Relaxed structures: amorphous SiO2/HfO2 with an oxide layer of 50% Li and 50% Pr

Each slab has the added oxide between SiO2 below and HfO2 above. Learned potentials melted, quenched and relaxed it. DFT then relaxed only its middle, for up to 12 steps.

A slab (Hf24Li4O104Pr4Si24), relaxed in r2SCAN:
160
Lattice="10.5 0 0 0 10.5 0 0 0 28" pbc="T T F"
O 3.003 5.303 5.068
O 2.218 7.992 5.102
O 0.328 6.162 5.301
O 0.389 10.054 5.339
O 3.007 0.001 5.631
O 3.948 2.685 5.622
Si 1.937 6.441 5.606
O 8.006 0.011 5.76
O 5.602 4.932 5.848
O 9.13 8.247 5.828
Si 4.059 4.326 5.914
Si 1.809 9.397 5.864
O 8.254 5.712 6.066
Si 9.46 9.825 6.122
Si 9.542 6.713 6.179
Si 3.913 1.186 6.341
O 5.473 0.71 6.497
Si 6.841 5.403 6.846
Si 6.946 0.243 7.003
O 2.064 6.485 7.232
O 3.537 4.511 7.395
O 1.465 8.93 7.427
O 9.767 10.467 7.612
O 6.519 6.773 7.669
O 10.076 6.903 7.706
O 3.166 1.264 7.786
O 7.048 4.171 7.901
O 6.835 9.361 7.873
O 7.665 1.368 7.954
Si 1.074 7.456 8.067
Si 9.141 1.09 8.629
Si 6.793 7.977 8.728
O 5.439 2.049 8.778
Li 4.762 6.298 8.844
O 10.055 2.446 8.864
Si 6.208 3.446 9.096
O 1.466 4.302 9.106
Si 3.197 4.33 9.076
Si 3.964 1.531 9.168
O 5.163 8.112 9.244
O 5.038 4.512 9.454
O 1.179 7.484 9.662
O 3.276 2.823 9.83
O 3.218 5.878 9.826
O 4.054 0.095 9.93
Si 0.343 3.434 9.886
O 9.097 0.347 10.036
O 7.598 7.974 10.12
O 7.255 3.038 10.24
Si 4.52 9.117 10.379
O 9.615 4.218 10.642
Si 2.353 6.966 10.637
O 3.227 8.323 10.99
O 1.018 2.606 11.098
Si 8.358 3.443 11.367
O 5.643 9.216 11.516
Si 9.203 0.44 11.648
Si 7.174 8.618 11.642
O 1.803 6.436 12.047
O 8.824 2.005 12.074
O 8.038 9.89 12.081
O 0.042 10.474 12.344
O 7.621 4.361 12.409
Si 1.748 2.626 12.525
O 2.724 1.343 12.717
O 2.779 4.036 12.732
O 7.145 7.53 12.794
Pr 5.462 4.12 13.34
Si 2.508 5.589 13.294
Li 8.063 5.938 13.273
Pr 1.875 9.545 13.347
O 3.968 6.234 13.562
O 0.881 2.749 13.853
O 5.589 1.835 14.056
Li 9.62 2.275 14.081
O 0.16 7.972 14.171
O 1.451 5.688 14.524
Pr 5.638 7.754 14.641
O 6.698 5.472 14.677
O 9.304 5.592 14.66
Li 9.68 9.566 14.683
Si 0.075 6.565 14.909
Pr 3.056 2.024 14.998
O 4.228 9.667 14.977
O 1.087 0.018 15.131
O 7.757 0.19 15.059
Si 6.77 1.489 15.08
O 7.809 2.796 15.078
O 4.38 3.968 15.407
Hf 7.95 4.566 15.929
O 6.085 1.287 16.63
O 0.026 6.601 16.576
O 2.122 3.327 16.742
O 5.742 6.626 16.715
O 9.598 9.053 16.714
O 6.312 9.108 16.818
O 2.622 8.832 16.87
O 2.821 0.867 17.006
O 9.764 1.049 16.977
Hf 4.359 9.963 16.994
Hf 4.594 4.999 17.092
O 2.775 5.962 17.094
Hf 0.953 10.151 17.099
O 9.586 3.961 17.173
Hf 8.043 10.292 17.167
O 6.609 4.004 17.388
Hf 1.001 4.874 17.362
Hf 6.024 2.353 18.441
Hf 9.854 2.36 18.443
Hf 2.703 7.532 18.417
Hf 6.266 7.633 18.41
Hf 9.683 7.641 18.353
Hf 2.651 2.313 18.453
O 4.317 3.5 18.466
O 0.888 8.731 18.631
O 4.455 8.706 18.579
O 7.906 1.348 18.745
O 8.011 6.377 18.731
O 8.017 8.936 18.691
O 0.968 0.994 18.838
O 4.542 0.976 18.842
O 0.994 3.543 18.922
O 0.903 6.219 18.915
O 4.56 6.225 18.934
O 2.715 2.176 20.548
O 6.213 2.177 20.544
O 9.714 2.178 20.545
O 2.716 7.424 20.531
O 6.219 7.427 20.53
O 9.722 7.424 20.529
O 2.719 4.894 20.731
O 6.217 4.897 20.723
O 9.718 4.896 20.729
O 2.717 10.149 20.735
O 6.216 10.15 20.739
O 9.719 10.15 20.733
Hf 0.967 0.765 21.027
Hf 4.466 0.766 21.031
Hf 7.968 0.766 21.028
Hf 0.969 6.011 21.011
Hf 4.468 6.013 21.01
Hf 7.968 6.015 21.009
Hf 2.718 3.429 22.129
Hf 6.217 3.432 22.125
Hf 9.716 3.43 22.127
Hf 2.717 8.672 22.119
Hf 6.218 8.675 22.121
Hf 9.719 8.673 22.117
O 0.963 2.131 22.502
O 4.469 2.134 22.505
O 7.965 2.136 22.5
O 0.968 4.574 22.545
O 4.469 4.578 22.545
O 7.964 4.58 22.543
O 0.967 7.375 22.487
O 4.471 7.381 22.482
O 7.97 7.382 22.482
O 0.967 9.818 22.549
O 7.97 9.822 22.549
O 4.464 9.821 22.554

A slab (Hf24Li4O104Pr4Si24), relaxed in r2SCAN:
160
Lattice="10.5 0 0 0 10.5 0 0 0 28" pbc="T T F"
O 2.867 2.865 5.133
O 5.545 3.432 5.099
O 0.218 3.483 5.094
O 0.972 0.906 5.231
O 7.656 1.917 5.168
O 0.403 8.743 5.288
O 8.999 10.304 5.287
O 10.279 6.094 5.405
O 8.203 4.44 5.504
Si 1.363 2.436 5.621
Si 7.058 3.302 5.716
O 2.228 7.192 5.817
Si 0.024 10.211 5.809
Si 9.795 4.607 5.855
Si 7.805 0.562 6.033
Si 4.264 2.882 5.979
Si 0.621 7.326 6.028
O 6.435 10.212 6.029
O 4.045 9.175 6.278
O 4.459 1.349 6.507
Si 3.308 7.849 6.826
Si 5.028 10.358 6.811
O 4.31 6.599 7.116
O 1.403 2.57 7.243
O 4.238 3.925 7.236
O 6.815 3.069 7.287
O 0.079 10.281 7.447
O 10.083 4.404 7.466
O 8.265 0.832 7.578
O 2.075 5.135 7.648
O 0.199 7.421 7.612
Si 3.682 5.298 7.87
Si 1.043 3.939 8.043
O 2.537 8.238 8.215
O 5.268 10.115 8.39
Si 9.358 0.05 8.499
Si 6.133 3.858 8.649
Si 1.119 7.927 8.942
O 8.647 9.174 9.026
O 4.818 5.063 9.094
O 7.392 4.634 9.295
O 5.665 2.588 9.491
O 0.855 3.89 9.588
O 9.868 0.788 9.849
O 0.915 9.272 9.867
O 1.167 6.605 9.951
Si 4.976 9.833 9.96
O 7.558 7.077 10.097
Si 7.853 8.638 10.343
O 6.496 9.579 10.525
O 4.31 0.667 10.565
Si 0.573 5.201 10.559
Si 7.881 5.543 10.567
O 4.092 8.632 10.595
Si 0.651 0.21 10.739
O 1.59 1.596 10.717
O 9.509 5.408 10.767
Si 4.944 2.138 10.869
O 3.676 3.214 11.036
Li 4.621 5.206 11.024
Si 2.12 2.934 11.523
O 1.427 4.459 11.735
O 8.514 8.893 11.779
O 7.2 5.113 11.931
O 5.932 2.017 12.086
O 4.999 6.661 12.098
Si 4.196 8.04 12.155
O 0.573 10.296 12.285
O 2.697 7.681 12.726
Pr 6.836 0.04 12.937
O 2.201 2.466 13.054
O 4.931 9.106 13.164
Li 1.836 0.701 13.477
Pr 9.892 8.615 13.601
Pr 6.298 5.843 13.851
O 3.123 5.306 14.088
Si 2.362 6.748 14.078
O 0.749 6.708 14.195
O 8.58 10.216 14.433
O 5.126 3.658 14.528
Hf 3.121 3.196 14.648
O 6.666 1.451 14.799
O 7.886 7.369 14.78
Li 3.996 9.294 14.876
O 2.918 1.041 15.066
O 7.569 4.155 15.128
Si 6.432 2.979 15.184
O 2.939 7.731 15.296
Li 0.386 5.385 15.519
O 1.656 3.76 15.787
Pr 8.083 0.542 16.565
Hf 8.16 7.553 16.705
O 6.42 2.864 16.824
O 9.563 9.047 16.767
O 9.346 5.816 16.904
O 4.185 9.535 16.904
Hf 2.875 0.715 17.014
O 3.848 2.68 16.954
O 9.126 2.651 17.039
O 1.471 6.099 17.063
O 3.939 5.855 17.155
Hf 7.916 4.303 17.336
O 6.761 6.138 17.296
Hf 2.761 7.739 17.33
O 1.658 9.584 17.336
O 6.869 8.945 17.41
Hf 2.553 4.329 17.473
O 1.422 1.766 17.82
O 6.453 0.842 18.461
Hf 5.278 2.49 18.515
Hf 0.022 9.279 18.527
Hf 5.375 9.642 18.523
Hf 10.349 2.521 18.597
Hf 5.274 5.812 18.606
Hf 0.071 6.02 18.582
O 1.119 4.237 18.825
O 9.521 0.611 18.941
O 6.487 4.152 18.871
O 1.315 7.689 18.905
O 4.273 7.742 18.938
O 3.943 0.756 18.952
O 9.203 7.661 18.985
O 3.954 4.192 19.09
O 9.139 4.319 19.054
O 5.15 2.465 20.693
O 10.401 2.466 20.695
O 5.153 5.967 20.695
O 10.403 5.967 20.696
O 5.153 9.465 20.695
O 10.402 9.465 20.694
O 2.624 2.464 20.889
O 7.874 2.463 20.888
O 2.623 5.962 20.89
O 7.875 5.963 20.89
O 2.624 9.461 20.89
O 7.874 9.463 20.89
Hf 3.737 0.713 21.177
Hf 8.988 0.713 21.177
Hf 3.738 4.212 21.178
Hf 8.989 4.212 21.178
Hf 3.739 7.712 21.179
Hf 8.988 7.714 21.178
Hf 1.152 2.461 22.278
Hf 6.401 2.461 22.278
Hf 1.152 5.961 22.281
Hf 6.403 5.961 22.28
Hf 1.153 9.46 22.28
Hf 6.402 9.461 22.279
O 2.297 0.711 22.701
O 5.106 0.716 22.651
O 7.547 0.711 22.701
O 10.356 0.715 22.652
O 2.298 4.211 22.704
O 5.106 4.215 22.65
O 7.548 4.211 22.703
O 10.356 4.215 22.652
O 2.297 7.709 22.703
O 5.105 7.715 22.654
O 7.547 7.711 22.702
O 10.355 7.717 22.654

A slab (Hf24Li4O104Pr4Si24), relaxed in r2SCAN:
160
Lattice="10.5 0 0 0 10.5 0 0 0 28" pbc="T T F"
O 1.528 5.65 5.065
O 10.086 7.745 5.165
O 4.692 8.739 5.206
O 2.846 0.21 5.314
O 0.362 1.265 5.34
O 2.357 2.89 5.266
O 7.409 8.107 5.253
O 3.949 4.829 5.69
Si 0.961 7.053 5.747
O 2.122 8.178 5.685
O 8.904 10.155 5.734
Si 1.901 1.433 5.828
Si 2.369 4.428 5.82
Si 8.849 8.543 5.886
Si 3.306 9.261 5.912
O 8.444 2.309 5.966
O 6.804 4.389 5.979
Si 5.981 8.136 6.016
Si 9.491 1.085 6.186
Si 5.364 5.053 6.46
O 5.612 6.641 6.5
Si 8.04 3.655 6.789
O 9.398 4.539 7.041
O 1.598 4.3 7.276
O 0.579 6.617 7.264
O 6.166 9.104 7.324
O 1.927 1.31 7.461
O 8.875 8.168 7.46
O 3.611 9.394 7.512
O 9.86 1.13 7.773
Si 0.256 5.11 7.779
O 5.057 4.369 7.891
O 7.438 3.297 8.266
Si 4.966 9.235 8.403
Si 0.757 1.27 8.578
Si 6.068 3.845 9.026
Si 8.726 8.18 9.049
O 5.057 0.02 9.344
O 7.723 6.928 9.302
O 5.122 7.802 9.278
O 0.205 5.024 9.379
O 0.89 2.55 9.536
O 0.791 0 9.601
O 10.186 7.821 9.621
O 5.379 2.635 9.813
O 8.163 9.495 9.816
O 6.121 5.16 9.979
Si 6.267 6.821 10.043
Si 5.383 1.157 10.448
Si 0.734 3.853 10.511
Li 9.096 5.318 10.579
Li 2.959 5.884 10.613
O 6.833 0.893 11.059
O 1.836 7.381 11.115
Si 0.192 7.63 11.142
Si 0.368 0.06 11.174
O 2.129 4.324 11.187
Si 8.02 10.299 11.258
O 9.404 0.738 11.414
O 9.989 3.794 11.482
O 4.211 1.123 11.566
O 6.376 7.177 11.555
O 0.183 9.1 11.843
O 1.6 0.782 11.931
O 9.861 6.508 11.859
O 3.421 9.284 12.31
Si 3.077 0.39 12.446
Si 2.737 7.787 12.432
O 3.811 6.605 12.508
O 7.763 9.441 12.554
Li 9.257 1.699 13.246
Pr 3.231 4.338 13.384
O 5.33 3.054 13.478
Pr 6.011 8.205 13.492
O 8.114 3.265 13.554
Pr 9.808 4.959 13.65
O 1.844 7.813 13.793
O 3.13 1.004 13.959
O 1.15 3.511 14.11
Si 6.711 3.612 14.199
O 10.456 0.717 14.515
O 5.849 10.421 14.632
O 6.583 5.125 14.774
O 9.935 6.782 14.874
Hf 4.878 1.611 15.018
Hf 1.313 1.84 15.227
O 2.938 5.831 15.193
Si 2.637 7.416 15.192
O 3.919 8.427 15.317
O 7.359 8.231 15.374
Pr 9.853 8.829 15.407
O 3.43 3.04 15.64
O 6.503 2.794 15.657
O 1.752 8.028 16.444
Hf 6.513 9.585 16.426
O 8.267 0.062 16.698
O 1.931 0.402 16.733
O 4.796 0.632 16.86
Hf 6.579 4.617 16.869
O 0.684 2.657 17.025
O 4.812 5.62 17.029
Hf 3.066 4.485 17.112
O 8.418 5.253 17.151
O 1.35 5.38 17.211
Hf 3.281 9.431 17.227
Li 10.238 4.413 17.462
O 5.147 8.606 17.606
O 10.096 8.039 17.973
O 5.947 3.247 18.145
O 7.592 8.529 18.261
Hf 1.509 1.493 18.438
O 3.132 2.835 18.386
Hf 1.254 6.938 18.429
Hf 8.534 6.741 18.524
Hf 4.915 1.712 18.63
Hf 4.778 6.912 18.629
Hf 8.461 10.272 18.594
O 2.957 8.105 18.683
O 3.204 0.304 19.006
O 10.326 0.408 19.04
O 6.63 0.484 19.045
O 3.203 5.613 19.02
O 6.605 5.936 18.951
O 10.19 5.697 19.136
O 1.428 1.647 20.699
O 4.929 1.645 20.701
O 8.431 1.648 20.7
O 1.431 6.895 20.698
O 4.93 6.896 20.696
O 8.43 6.898 20.698
O 1.434 4.369 20.895
O 4.932 4.369 20.895
O 8.432 4.371 20.894
O 1.436 9.62 20.896
O 4.932 9.619 20.896
O 8.432 9.621 20.895
Hf 3.185 0.234 21.186
Hf 6.682 0.235 21.185
Hf 10.184 0.234 21.183
Hf 3.183 5.484 21.183
Hf 6.682 5.484 21.182
Hf 10.183 5.484 21.181
Hf 1.432 2.897 22.284
Hf 4.932 2.899 22.285
Hf 8.433 2.899 22.283
Hf 1.433 8.148 22.283
Hf 4.932 8.146 22.283
Hf 8.431 8.148 22.282
O 3.18 1.606 22.655
O 6.682 1.606 22.655
O 10.183 1.602 22.656
O 3.183 4.047 22.712
O 6.683 4.046 22.71
O 10.182 4.043 22.706
O 3.184 6.855 22.652
O 6.681 6.855 22.653
O 10.181 6.852 22.653
O 3.183 9.296 22.715
O 6.682 9.295 22.711
O 10.183 9.292 22.706

A slab (Hf24Li4O104Pr4Si24), relaxed in r2SCAN:
160
Lattice="10.5 0 0 0 10.5 0 0 0 28" pbc="T T F"
O 2.196 9.582 5.088
O 3.457 1.497 5.227
O 4.907 9.695 5.246
O 2.229 6.995 5.372
O 3.56 4.339 5.47
O 10.252 8.343 5.603
Si 3.481 10.419 5.658
Si 1.383 8.343 5.806
O 7.583 8.795 5.858
Si 2.72 5.62 6.136
Si 3.714 2.834 6.157
Si 6.082 9.27 6.323
O 9.355 0.16 6.443
O 10.402 2.577 6.367
O 1.267 4.969 6.457
Si 9.071 9.065 6.514
O 5.261 2.635 6.677
O 6.335 0.138 7.138
Si 0.986 3.529 7.131
Si 9.438 1.567 7.223
O 5.471 8.047 7.186
O 2.467 2.821 7.254
O 3.37 10.364 7.298
O 7.912 2.169 7.376
O 3.667 6.087 7.383
O 1.453 8.596 7.412
Si 6.341 1.71 7.493
O 9.073 8.654 8.102
Si 4.519 7.212 8.195
Si 2.511 9.425 8.316
O 0.241 3.894 8.505
O 10.253 1.353 8.617
O 9.43 6.233 8.843
O 3.45 8.221 8.906
O 6.166 1.874 9.114
Si 8.761 7.627 9.306
O 1.848 10.344 9.441
Si 10.364 5.071 9.521
O 5.022 6.348 9.454
O 7.204 7.435 9.596
Si 0.657 0.918 9.865
O 1.253 5.718 10.118
O 4.366 0.528 10.395
Si 5.845 1.07 10.491
O 1.319 2.198 10.578
Si 6.056 6.871 10.599
O 9.555 4.355 10.74
O 9.306 8.101 10.737
O 6.896 10.328 10.884
O 10.307 10.489 10.859
O 1.276 8.133 11.136
O 5.388 8.212 11.344
Si 1.389 6.526 11.53
Si 10.382 9.01 11.511
Li 7.28 3.962 11.596
O 6.343 5.659 11.581
Li 4.025 4.888 11.651
Pr 3.215 9.656 11.741
O 6.071 2.118 11.8
Si 6.412 9.318 12.103
Si 1.764 2.438 12.169
O 2.841 6.416 12.249
O 2.998 3.445 12.39
Si 9.916 4.463 12.354
O 0.234 5.895 12.478
O 1.982 0.918 12.708
O 0.414 3.235 12.817
O 5.351 10.34 12.944
O 7.37 8.415 12.975
O 8.506 4.444 13.078
O 10.436 9.097 13.063
Si 5.989 1.375 13.309
O 7.485 0.894 13.686
O 3.044 8.574 13.802
Si 3.26 6.981 13.86
Pr 7.165 6.166 13.987
O 4.71 6.251 13.996
Li 8.97 8.553 14.023
O 5.312 2.269 14.443
Pr 3.534 3.956 14.743
Pr 1.021 10.301 14.797
O 2.286 6.283 14.946
Li 0.261 3.059 14.994
O 8.969 6.98 14.976
Si 8.283 0.673 15.082
O 9.255 1.969 15.238
O 2.008 2.274 15.218
O 9.212 9.899 15.207
O 7.268 0.634 16.398
O 7.12 5.842 16.621
O 1.065 8.793 16.601
O 4.032 5.825 16.831
O 3.89 0.711 16.867
O 4.003 3.215 16.892
Hf 8.915 7.067 16.919
O 3.981 8.372 16.914
O 7.229 8.372 16.914
O 0.497 0.821 16.967
O 7.405 3.072 17.023
O 0.359 3.41 16.997
O 0.339 6.276 17.034
Hf 2.221 7.088 17.017
Hf 5.648 1.869 17.139
Hf 2.226 1.934 17.263
Hf 9.281 2.075 17.316
Hf 5.584 7.116 17.351
Hf 0.509 9.746 18.343
Hf 7.325 4.519 18.42
Hf 7.455 9.747 18.366
Hf 3.899 9.78 18.384
O 5.771 0.424 18.52
O 9.071 0.464 18.513
Hf 3.913 4.558 18.467
Hf 0.341 4.776 18.455
O 8.953 5.698 18.492
O 2.203 5.7 18.572
O 9.26 8.435 18.633
O 2.202 0.415 18.711
O 5.662 5.708 18.805
O 2.169 8.374 18.845
O 5.613 3.118 18.85
O 2.236 3.192 18.875
O 9.165 3.263 18.946
O 5.65 8.427 18.916
O 0.423 4.318 20.541
O 3.922 4.317 20.542
O 7.425 4.319 20.541
O 0.423 9.566 20.523
O 3.919 9.565 20.523
O 7.422 9.566 20.525
O 0.424 1.795 20.732
O 3.927 1.792 20.732
O 7.426 1.795 20.733
O 0.423 7.04 20.724
O 3.924 7.04 20.726
O 7.424 7.04 20.725
Hf 2.176 2.909 21.028
Hf 5.675 2.909 21.028
Hf 9.175 2.91 21.027
Hf 2.174 8.157 21.008
Hf 5.674 8.157 21.008
Hf 9.174 8.156 21.008
Hf 0.425 0.32 22.111
Hf 3.925 0.319 22.111
Hf 7.426 0.32 22.112
Hf 0.424 5.576 22.121
Hf 3.923 5.577 22.122
Hf 7.423 5.577 22.122
O 2.175 1.47 22.547
O 5.677 1.469 22.55
O 9.175 1.469 22.549
O 2.172 4.285 22.496
O 5.674 4.285 22.496
O 9.172 4.285 22.497
O 2.173 6.726 22.541
O 5.674 6.727 22.543
O 9.173 6.726 22.543
O 2.175 9.532 22.476
O 5.673 9.531 22.475
O 9.177 9.529 22.476

A slab (Hf24Li4O104Pr4Si24), relaxed in r2SCAN:
160
Lattice="10.5 0 0 0 10.5 0 0 0 29" pbc="T T F"
O 2.8 1.732 5.459
O 3.78 4.45 5.552
O 2.109 9.531 5.691
O 5.702 6.305 5.807
O 2.849 6.98 5.884
Si 3.501 2.99 6.241
Si 4.111 5.93 6.202
O 8.087 7.658 6.277
Si 2.239 0.499 6.389
Si 1.842 8.138 6.533
O 0.204 7.961 6.589
O 4.866 2.257 6.731
O 8.111 5.045 6.68
Si 7.133 6.383 6.679
O 0.777 1.049 6.816
O 9.102 10.183 6.794
Si 9.228 8.556 7.047
O 8.94 2.442 7.104
Si 9.775 1.052 7.403
O 2.535 3.349 7.506
O 3.264 0.193 7.671
Si 8.142 3.76 7.705
O 4.159 5.885 7.826
O 6.579 3.515 7.983
O 2.259 8.384 8.102
Si 5.511 2.351 8.205
O 6.653 6.576 8.221
O 4.837 8.443 8.235
O 8.918 8.432 8.637
Si 3.508 9.333 8.565
Si 5.133 6.892 8.67
O 6.283 1.079 8.851
O 9.939 0.973 9.023
Si 2.794 3.078 9.075
O 8.663 4.085 9.216
O 4.367 2.756 9.274
O 1.88 1.771 9.434
O 2.434 4.259 10.139
O 3.587 9.767 10.091
Si 0.515 1.362 10.155
O 4.937 6.583 10.212
Si 8.435 8.671 10.18
Si 6.825 0.937 10.412
O 7.828 10.155 10.447
O 7.866 2.179 10.682
Si 8.905 3.423 10.661
O 7.211 7.753 10.741
O 10.345 2.664 10.904
O 9.772 8.383 11.064
O 0.501 0.14 11.223
Si 5.839 7.224 11.432
O 5.825 1.23 11.6
O 1.989 8.469 11.629
Si 3.431 9.258 11.618
Si 2.422 4.104 11.802
O 2.318 2.464 11.913
Si 0.49 9.094 11.881
O 8.538 4.132 12.038
O 4.72 8.329 12.026
Pr 6.064 3.66 12.297
O 3.832 4.49 12.528
O 1.215 4.864 12.539
O 6.038 6.101 12.514
O 3.339 0.028 12.586
Si 2.62 1.409 13.089
Li 4.149 6.331 13.055
Pr 9.384 1.723 13.241
O 0.17 8.985 13.449
O 1.107 0.974 13.577
O 3.616 2.036 14.157
Pr 0.181 5.519 14.432
O 6.682 3.717 14.453
O 3.264 6.495 14.627
Li 4.287 0.303 14.834
O 9.976 3.17 14.849
O 9.314 0.337 15.018
O 2.604 9.213 15.053
Hf 0.688 10.138 15.156
Pr 3.883 4.085 15.289
O 1.613 4.112 15.627
Si 2.734 7.686 15.565
O 5.73 0.934 15.744
O 1.548 1.465 15.845
Si 7.061 4.486 15.845
Li 7.525 0.338 15.876
Si 0.648 2.843 15.923
O 8.436 5.428 15.878
O 5.736 5.487 16.044
O 1.196 7.18 16
O 3.521 7.657 17.045
O 6.985 3.353 17.055
O 0.689 10.121 17.338
O 3.655 2.607 17.375
O 0.2 2.54 17.467
O 3.73 0.061 17.623
Hf 5.428 1.33 17.569
O 0.161 5.17 17.591
O 3.482 5.21 17.622
O 7.277 0.451 17.801
Hf 5.194 6.369 17.837
Hf 8.891 6.364 17.776
O 8.01 8.156 17.799
Hf 2.063 1.27 17.873
Hf 1.737 6.505 18.023
Li 8.956 1.264 18.209
O 7.071 5.683 18.199
O 10.438 7.483 18.505
O 5.468 8.114 18.823
Hf 7.192 3.876 19.143
Hf 3.807 9.233 19.124
Hf 7.216 9.442 19.056
O 5.479 2.79 19.204
Hf 0.096 3.842 19.157
Hf 3.656 3.831 19.155
Hf 0.357 9.269 19.151
O 1.913 2.706 19.325
O 8.847 2.791 19.268
O 2.184 8.032 19.279
O 5.418 0.033 19.611
O 1.974 0.058 19.601
O 1.88 5.237 19.632
O 5.139 5.327 19.604
O 9.031 5.311 19.608
O 9.081 10.238 19.592
O 0.197 4.089 21.273
O 3.698 4.088 21.269
O 7.198 4.087 21.271
O 0.197 9.339 21.269
O 3.698 9.337 21.27
O 7.197 9.338 21.271
O 0.198 1.366 21.467
O 3.698 1.364 21.465
O 7.198 1.365 21.467
O 0.199 6.617 21.463
O 3.698 6.615 21.467
O 7.199 6.614 21.467
Hf 1.947 0.253 21.752
Hf 5.448 0.252 21.754
Hf 8.947 0.254 21.754
Hf 1.947 5.503 21.755
Hf 5.448 5.503 21.755
Hf 8.949 5.502 21.754
Hf 0.198 2.838 22.855
Hf 3.698 2.838 22.853
Hf 7.198 2.84 22.855
Hf 0.198 8.088 22.853
Hf 3.699 8.088 22.854
Hf 7.2 8.087 22.854
O 1.951 4.133 23.227
O 5.444 4.133 23.228
O 8.945 4.134 23.229
O 1.946 9.383 23.225
O 5.447 9.383 23.227
O 8.947 9.383 23.227
O 1.947 1.692 23.277
O 5.448 1.692 23.279
O 8.948 1.694 23.279
O 1.947 6.942 23.279
O 5.449 6.942 23.279
O 8.951 6.942 23.279

A slab (Hf24Li4O104Pr4Si24), relaxed in r2SCAN:
160
Lattice="10.5 0 0 0 10.5 0 0 0 29" pbc="T T F"
O 2.996 5.014 5.356
O 5.246 6.572 5.697
O 5.366 3.873 5.757
Si 4.455 5.193 6.059
O 0.257 4.085 6.32
O 7.318 8.254 6.291
Si 1.819 4.564 6.423
O 7.016 1.911 6.496
O 10.146 8.079 6.645
Si 5.887 7.631 6.781
O 3.101 0.407 6.877
O 2.465 3.141 6.945
Si 5.922 2.995 7.017
O 4.772 8.794 7.034
O 1.563 6.036 7.087
Si 8.675 8.676 7.129
O 8.685 10.321 7.178
Si 8.118 1.306 7.529
Si 0.922 7.451 7.526
O 2.119 8.527 7.463
Si 3.167 1.871 7.625
O 9.255 2.443 7.641
Si 3.418 9.474 7.61
O 4.248 5.209 7.717
O 4.739 2.2 7.773
Si 10.026 3.853 7.774
O 6.521 4.073 8.108
O 9.201 5.213 8.174
O 6.17 6.789 8.155
Si 5.619 5.339 8.627
O 8.483 7.932 8.555
O 7.323 1.287 8.944
O 0.644 3.569 8.928
O 0.328 7.123 9.019
O 2.486 1.594 9.08
Si 9.276 6.598 9.073
O 3.622 9.763 9.213
Si 2.844 0.41 10.127
O 5.369 5.406 10.191
Si 7.587 0.427 10.309
O 6.842 9.547 10.358
Si 0.762 4.097 10.473
O 8.637 6.251 10.514
Li 7.542 7.93 10.468
O 9.224 0.326 10.607
O 1.401 5.511 10.732
O 1.426 0.111 10.935
O 9.723 3.993 11.046
O 4.03 0.815 11.148
O 6.842 1.387 11.407
O 1.642 3.15 11.537
Si 5.36 6.352 11.543
Si 8.63 5.02 11.635
Li 5.6 8.836 11.621
Si 10.45 0.266 11.678
O 4.046 7.273 11.655
O 7.282 4.157 11.874
O 6.632 7.196 11.877
Si 5.357 1.146 11.987
O 10.252 1.716 12.575
Pr 2.585 5.841 12.627
O 5.089 2.576 12.682
O 5.08 5.158 12.693
Si 6.077 3.847 12.934
O 10.221 9.755 12.903
Si 1.014 2.698 12.968
O 5.512 10.313 12.961
O 9.04 5.631 13.074
O 2.018 1.716 13.743
O 0.533 4.059 13.812
O 0.841 6.7 13.848
Si 10.26 5.552 14.155
Li 0.362 8.509 14.17
O 6.446 3.817 14.475
Si 5.946 10.281 14.538
Li 5.327 5.562 14.608
Pr 9.413 0.621 14.727
O 7.066 0.917 14.867
O 3.483 5.389 14.874
O 6.452 8.841 15.09
O 4.587 0.255 15.343
O 9.288 8.964 15.55
Hf 2.447 1.032 15.584
O 9.558 5.913 15.596
O 3.276 2.905 15.801
O 1.187 9.924 15.807
Hf 7.882 7.459 15.868
O 6.458 6.016 15.96
O 0.587 1.956 16.074
Si 2.972 4.489 16.065
Pr 5.7 2.547 16.287
O 1.522 4.861 16.658
Hf 10.473 9.322 17.336
O 9.123 0.563 17.418
O 3.408 0.781 17.45
O 4.006 4.589 17.416
O 6.805 7.826 17.548
O 9.231 7.487 17.569
Pr 5.165 9.585 17.593
Hf 0.145 5.894 17.745
O 4.133 7.417 17.685
O 9.603 4.091 17.815
Hf 5.631 5.959 17.769
Hf 10.434 2.164 17.9
O 6.62 4.003 17.927
O 1.234 7.847 17.947
O 6.471 1.044 17.955
O 0.883 0.303 18.522
O 1.548 2.719 18.963
Hf 2.82 7.458 19.148
Hf 7.913 0.475 19.153
Hf 2.656 0.86 19.233
Hf 2.971 4.158 19.224
Hf 8.101 4.297 19.191
O 1.609 5.689 19.19
Hf 7.976 7.751 19.246
O 6.87 6.016 19.382
O 3.587 9.43 19.547
O 6.728 9.379 19.497
O 8.954 2.33 19.588
O 9.387 5.935 19.625
O 9.325 9.358 19.559
O 3.995 2.432 19.723
O 4.125 5.849 19.72
O 2.836 0.66 21.334
O 8.087 0.66 21.324
O 2.838 4.139 21.333
O 8.088 4.138 21.325
O 2.85 7.649 21.329
O 8.101 7.649 21.32
O 0.117 0.651 21.53
O 5.365 0.651 21.529
O 0.118 4.144 21.531
O 5.366 4.144 21.529
O 0.128 7.647 21.52
O 5.376 7.648 21.517
Hf 4.249 2.398 21.82
Hf 9.501 2.397 21.814
Hf 4.261 5.897 21.811
Hf 9.514 5.895 21.807
Hf 4.261 9.398 21.813
Hf 9.514 9.398 21.805
Hf 1.591 0.648 22.921
Hf 6.844 0.649 22.912
Hf 1.593 4.144 22.92
Hf 6.844 4.144 22.913
Hf 1.599 7.646 22.914
Hf 6.851 7.647 22.905
O 0.443 2.397 23.343
O 2.887 2.399 23.302
O 5.696 2.398 23.342
O 8.138 2.398 23.293
O 0.454 5.9 23.338
O 2.895 5.896 23.284
O 5.706 5.902 23.334
O 8.146 5.896 23.275
O 0.453 9.394 23.336
O 2.895 9.4 23.285
O 5.707 9.395 23.335
O 8.146 9.4 23.274
